Relaxed point defects in NaLiB4O7 (Fdd2)

Each is one defect in a periodic cell, named by the atoms that it adds and removes. Nearby atoms may have rearranged, and its site needn't be the most stable one. Unless it was free, the lattice is the bulk crystal's, which may come from another functional.

One B vacancy (B31Li8Na8O56, net moment 1 μB), relaxed in r2SCAN:
103
Lattice="-6.6108 -7.1166 0 -13.2215 0 0 -13.2215 -14.2333 -10.1659" pbc="T T T"
Na -27.7 -17.648 -10.159
Li -23.156 -19.605 -10.085
O -21.58 -20.664 -9.789
O -27.141 -19.872 -9.773
O -21.31 -15.048 -9.782
O -24.717 -14.823 -9.842
O -24.872 -20.61 -9.7
O -19.066 -15.807 -9.739
O -19.328 -19.945 -9.412
B -25.828 -19.666 -9.409
B -20.387 -16.001 -9.429
O -26.978 -15.568 -9.432
B -14.896 -14.82 -9.264
B -24.785 -13.56 -9.307
O -23.141 -17.854 -8.886
O -25.497 -18.516 -8.777
O -16.493 -17.743 -8.821
O -20.786 -17.13 -8.779
O -23.706 -12.98 -8.729
O -15.913 -15.384 -8.573
B -22.045 -17.363 -8.06
B -24.299 -18.14 -8.048
B -23.589 -11.725 -8
B -16.035 -16.681 -7.925
Li -13.379 -11.791 -7.919
Li -26.444 -16.181 -7.681
Na -21.727 -14.022 -7.748
Na -17.722 -14.329 -7.492
O -11.656 -11.277 -7.356
O -27.993 -17.173 -7.274
O -24.699 -16.931 -7.25
O -22.456 -16.147 -7.305
O -17.299 -12.106 -7.073
O -15.043 -11.333 -7.073
B -23.762 -15.972 -6.957
O -22.634 -12.041 -6.906
O -17.014 -16.447 -6.833
B -15.968 -12.301 -6.777
B -11.578 -10.033 -6.773
B -21.473 -11.317 -6.74
O -26.612 -14.538 -6.619
O -24.162 -14.823 -6.307
O -19.819 -14.234 -6.263
O -15.615 -13.485 -6.211
O -20.438 -11.89 -6.087
O -12.632 -9.469 -6.143
B -25.487 -14.687 -5.724
B -14.405 -14.055 -5.699
Li -23.404 -13.026 -5.46
B -20.324 -13.166 -5.405
B -12.768 -8.218 -5.417
Na -18.502 -10.875 -5.137
Li -9.944 -8.933 -4.975
O -25.459 -13.419 -4.923
Na -14.135 -10.795 -4.889
O -21.629 -13.644 -4.816
O -13.663 -13.049 -4.844
O -19.135 -8.685 -4.766
O -8.223 -8.059 -4.775
O -11.495 -7.783 -4.716
B -20.438 -8.92 -4.397
O -19.361 -12.917 -4.292
O -13.758 -8.502 -4.345
B -14.937 -7.796 -4.285
B -11.579 -6.52 -4.172
O -23.021 -10.612 -3.815
O -12.157 -11.192 -3.748
O -16.549 -10.729 -3.726
O -16.002 -8.355 -3.674
O -20.682 -10.003 -3.635
O -10.547 -5.954 -3.5
B -10.94 -11.036 -3.023
B -21.897 -10.326 -2.944
B -16.102 -9.598 -2.932
Na -18.151 -7.211 -2.826
B -10.397 -4.665 -2.829
Na -8.603 -6.992 -2.578
Li -13.175 -8.938 -2.49
Li -13.21 -5.221 -2.499
O -14.799 -10.019 -2.246
O -17.193 -5.149 -2.235
O -11.374 -9.921 -2.097
O -14.936 -4.399 -2.101
O -11.651 -4.196 -2.135
O -9.09 -9.204 -2.019
O -17.073 -9.267 -1.86
B -15.888 -5.357 -1.865
O -9.39 -4.913 -1.771
B -10.414 -8.986 -1.747
B -8.246 -4.157 -1.673
B -11.596 -2.901 -1.662
O -13.138 -7.154 -1.31
O -6.642 -7.076 -1.18
O -15.519 -6.512 -1.237
O -10.792 -7.848 -1.126
O -7.203 -4.705 -1.008
O -12.637 -2.327 -1.022
B -14.291 -6.785 -0.485
B -12.007 -7.529 -0.421
Li -9.817 -1.079 -0.407
B -7.094 -5.989 -0.319
B -12.776 -1.055 -0.333
Na -5.223 -3.737 -0.063
